Relaxed structures: F-43m ScPdSb(100) on I-43m Ca4Al6O13(100)

4 cells of ScPdSb(100) on 1 of Ca4Al6O13(100), with [01-1] along [001]; the film is strained by −1.8% and −1.8% in the plane and +2.3% along its normal. The learned potential PET-MAD placed the film on the substrate, for up to three pairs of terminations. DFT then relaxed up to 6 Å on each side of the interface, with the rest of the substrate held and the rest of the film rigid, and the same atoms of each slab alone.

The interface (30 Al, 20 Ca, 65 O, 28 Pd, 28 Sb and 28 Sc atoms), relaxed in r2SCAN+rVV10:
199
Lattice="8.7841 0 0 0 8.7841 0 0 0 60.48" pbc="T T F"
O 0.798 2.04 7.288
Ca 3.032 1.887 7.364
Al 0.293 3.564 7.858
O 1.289 4.854 8.29
O 4.991 1.2 8.384
O 7.483 3.464 8.446
Ca 7.353 1.173 8.487
O 5.714 5.687 8.946
O 3.197 3.094 9.111
Al 2.229 4.425 9.693
Al 6.621 4.373 9.667
Al 4.478 2.107 9.803
Al 4.611 6.43 9.96
O 8.444 0.33 10.135
O 5.654 3.172 10.544
O 3.149 5.717 10.461
O 7.582 5.138 10.924
O 3.624 1.178 11.025
O 1.282 3.696 10.989
O 5.221 7.58 11.047
Ca 1.317 1.418 11.134
Ca 7.533 7.421 11.153
Al 0.001 4.402 11.947
Al 4.389 8.777 12.039
Ca 5.776 3.036 12.806
Ca 2.992 5.713 12.811
O 8.02 3.184 12.948
O 0.766 5.644 12.925
O 5.582 0.815 13.01
O 3.183 7.943 12.994
O 1.229 1.229 13.396
O 7.555 7.555 13.396
Al 2.196 0 14.183
Al 6.588 0 14.183
Al 0 2.196 14.183
O 4.392 4.392 14.183
Al 0 6.588 14.183
O 7.555 1.229 14.97
O 1.229 7.555 14.97
O 3.163 0.787 15.412
O 0.787 3.163 15.412
O 7.997 5.621 15.412
O 5.621 7.997 15.412
Ca 3.043 3.043 15.532
Ca 5.742 5.742 15.532
Al 4.392 0 16.379
Al 0 4.392 16.379
Ca 7.434 1.349 17.225
Ca 1.349 7.434 17.225
O 5.179 1.229 17.345
O 7.555 3.605 17.345
O 1.229 5.179 17.345
O 3.605 7.555 17.345
O 3.163 3.163 17.788
O 5.621 5.621 17.788
O 0 0 18.575
Al 4.392 2.196 18.575
Al 2.196 4.392 18.575
Al 6.588 4.392 18.575
Al 4.392 6.588 18.575
O 5.621 3.163 19.362
O 3.163 5.621 19.362
O 3.605 1.229 19.804
O 1.229 3.605 19.804
O 7.555 5.179 19.804
O 5.179 7.555 19.804
Ca 1.349 1.349 19.924
Ca 7.434 7.434 19.924
Al 4.392 0 20.771
Al 0 4.392 20.771
Ca 5.742 3.043 21.617
Ca 3.043 5.742 21.617
O 5.621 0.787 21.737
O 7.997 3.163 21.737
O 0.787 5.621 21.737
O 3.163 7.997 21.737
O 1.229 1.229 22.18
O 7.555 7.555 22.18
Al 2.196 0 22.967
Al 6.588 0 22.967
Al 0 2.196 22.967
O 4.392 4.392 22.967
Al 0 6.588 22.967
O 7.555 1.229 23.754
O 1.229 7.555 23.754
O 0.814 3.205 24.147
O 3.193 0.802 24.161
Ca 5.822 5.723 24.228
O 5.589 7.96 24.174
O 8.057 5.679 24.258
Ca 3.026 3.026 24.386
Al 4.35 8.732 25.146
Al 0.05 4.395 25.165
Ca 7.393 1.399 26.033
Ca 1.139 7.413 25.986
O 7.532 3.673 26.057
O 3.477 7.557 26.147
O 5.103 1.089 26.216
O 1.262 5.108 26.209
O 5.576 5.66 26.51
O 2.983 2.974 26.708
O 0.283 0.354 26.995
Al 4.127 6.315 27.108
Al 6.596 4.456 27.307
Al 4.337 2.098 27.406
Al 2.114 4.3 27.515
O 5.636 3.142 27.918
O 3.171 5.498 28.215
Ca 1.48 1.298 28.494
O 7.499 5.091 28.646
O 1.133 3.51 28.745
O 3.755 1.462 28.943
Al 8.528 4.071 29.564
Ca 5.386 2.791 30.016
O 7.627 2.859 30.47
Pd 3.149 0.897 30.998
Pd 7.381 5.49 31.244
Sb 0.901 0.743 32.43
Sc 7.576 2.864 32.443
Sb 0.979 5.215 32.403
Sb 5.363 0.759 32.547
Sb 5.095 5.182 32.474
Sc 3.043 2.999 32.606
Sc 3.091 7.385 32.564
Sc 7.507 7.537 32.635
Pd 0.912 2.98 34.145
Pd 5.289 2.984 34.144
Pd 0.925 7.373 34.174
Pd 5.273 7.365 34.206
Sc 0.907 0.789 35.738
Sc 5.293 0.789 35.747
Sb 7.489 2.974 35.735
Sc 0.893 5.163 35.737
Sc 5.296 5.16 35.742
Sb 3.101 2.975 35.762
Sb 3.092 7.359 35.776
Sb 7.494 7.363 35.764
Pd 3.097 0.775 37.358
Pd 7.489 0.775 37.358
Pd 3.097 5.167 37.358
Pd 7.489 5.167 37.358
Sb 0.901 0.775 38.976
Sb 5.293 0.775 38.976
Sc 3.097 2.971 38.976
Sc 7.489 2.971 38.976
Sb 0.901 5.167 38.976
Sb 5.293 5.167 38.976
Sc 3.097 7.363 38.976
Sc 7.489 7.363 38.976
Pd 0.901 2.971 40.593
Pd 5.293 2.971 40.593
Pd 0.901 7.363 40.593
Pd 5.293 7.363 40.593
Sc 0.901 0.775 42.211
Sc 5.293 0.775 42.211
Sb 3.097 2.971 42.211
Sb 7.489 2.971 42.211
Sc 0.901 5.167 42.211
Sc 5.293 5.167 42.211
Sb 3.097 7.363 42.211
Sb 7.489 7.363 42.211
Pd 3.097 0.775 43.829
Pd 7.489 0.775 43.829
Pd 3.097 5.167 43.829
Pd 7.489 5.167 43.829
Sb 0.901 0.775 45.447
Sb 5.293 0.775 45.447
Sc 3.097 2.971 45.447
Sc 7.489 2.971 45.447
Sb 0.901 5.167 45.447
Sb 5.293 5.167 45.447
Sc 3.097 7.363 45.447
Sc 7.489 7.363 45.447
Pd 0.901 2.971 47.064
Pd 5.293 2.971 47.064
Pd 0.901 7.363 47.064
Pd 5.293 7.363 47.064
Sc 0.902 0.772 48.678
Sc 5.294 0.78 48.677
Sb 3.096 2.97 48.655
Sb 7.49 2.97 48.655
Sc 0.902 5.172 48.677
Sc 5.294 5.164 48.678
Sb 3.098 7.362 48.655
Sb 7.488 7.362 48.655
Pd 3.099 0.773 50.255
Pd 7.489 0.774 50.255
Pd 3.096 5.166 50.255
Pd 7.491 5.165 50.255
Sc 3.135 2.971 51.822
Sc 7.453 2.97 51.825
Sc 3.061 7.362 51.825
Sc 7.527 7.363 51.822
Sb 0.902 0.644 51.964
Sb 5.295 0.897 51.97
Sb 5.295 5.036 51.964
Sb 0.903 5.289 51.97
Pd 0.906 2.964 53.215
Pd 5.298 7.356 53.215

The strained slab of F-43m ScPdSb(100) alone (28 Pd, 28 Sb and 28 Sc atoms), relaxed in r2SCAN+rVV10:
84
Lattice="8.7841 0 0 0 8.7841 0 0 0 35.84" pbc="T T F"
Pd 3.09 0.784 6.944
Pd 7.482 5.176 6.944
Sb 0.763 0.784 8.153
Sb 5.418 0.784 8.153
Sb 1.026 5.176 8.153
Sb 5.155 5.176 8.153
Sc 7.483 2.941 8.313
Sc 3.091 3.019 8.313
Sc 3.091 7.333 8.313
Sc 7.483 7.411 8.313
Pd 0.893 2.979 9.88
Pd 5.285 2.979 9.88
Pd 0.893 7.371 9.88
Pd 5.285 7.371 9.88
Sc 0.896 0.782 11.444
Sc 5.281 0.782 11.444
Sc 0.889 5.174 11.444
Sc 5.288 5.174 11.444
Sb 3.089 2.977 11.47
Sb 7.481 2.978 11.47
Sb 3.089 7.37 11.47
Sb 7.481 7.369 11.47
Pd 3.088 0.78 13.066
Pd 7.48 0.78 13.066
Pd 3.088 5.172 13.066
Pd 7.48 5.172 13.066
Sb 0.892 0.78 14.683
Sb 5.284 0.78 14.683
Sc 3.088 2.976 14.683
Sc 7.48 2.976 14.683
Sb 0.892 5.172 14.683
Sb 5.284 5.172 14.683
Sc 3.088 7.368 14.683
Sc 7.48 7.368 14.683
Pd 0.892 2.976 16.301
Pd 5.284 2.976 16.301
Pd 0.892 7.368 16.301
Pd 5.284 7.368 16.301
Sc 0.892 0.78 17.919
Sc 5.284 0.78 17.919
Sb 3.088 2.976 17.919
Sb 7.48 2.976 17.919
Sc 0.892 5.172 17.919
Sc 5.284 5.172 17.919
Sb 3.088 7.368 17.919
Sb 7.48 7.368 17.919
Pd 3.088 0.78 19.537
Pd 7.48 0.78 19.537
Pd 3.088 5.172 19.537
Pd 7.48 5.172 19.537
Sb 0.892 0.78 21.154
Sb 5.284 0.78 21.154
Sc 3.088 2.976 21.154
Sc 7.48 2.976 21.154
Sb 0.892 5.172 21.154
Sb 5.284 5.172 21.154
Sc 3.088 7.368 21.154
Sc 7.48 7.368 21.154
Pd 0.892 2.976 22.772
Pd 5.284 2.976 22.772
Pd 0.892 7.368 22.772
Pd 5.284 7.368 22.772
Sc 0.893 0.777 24.386
Sc 5.285 0.785 24.385
Sb 3.087 2.974 24.363
Sb 7.481 2.975 24.363
Sc 0.893 5.177 24.385
Sc 5.285 5.169 24.386
Sb 3.089 7.367 24.363
Sb 7.479 7.367 24.363
Pd 3.09 0.778 25.963
Pd 7.479 0.779 25.963
Pd 3.087 5.171 25.963
Pd 7.482 5.17 25.963
Sc 3.126 2.976 27.53
Sc 7.444 2.975 27.533
Sc 3.052 7.367 27.533
Sc 7.518 7.368 27.53
Sb 0.893 0.649 27.671
Sb 5.286 0.902 27.678
Sb 5.285 5.041 27.671
Sb 0.894 5.294 27.678
Pd 0.897 2.969 28.922
Pd 5.289 7.361 28.922
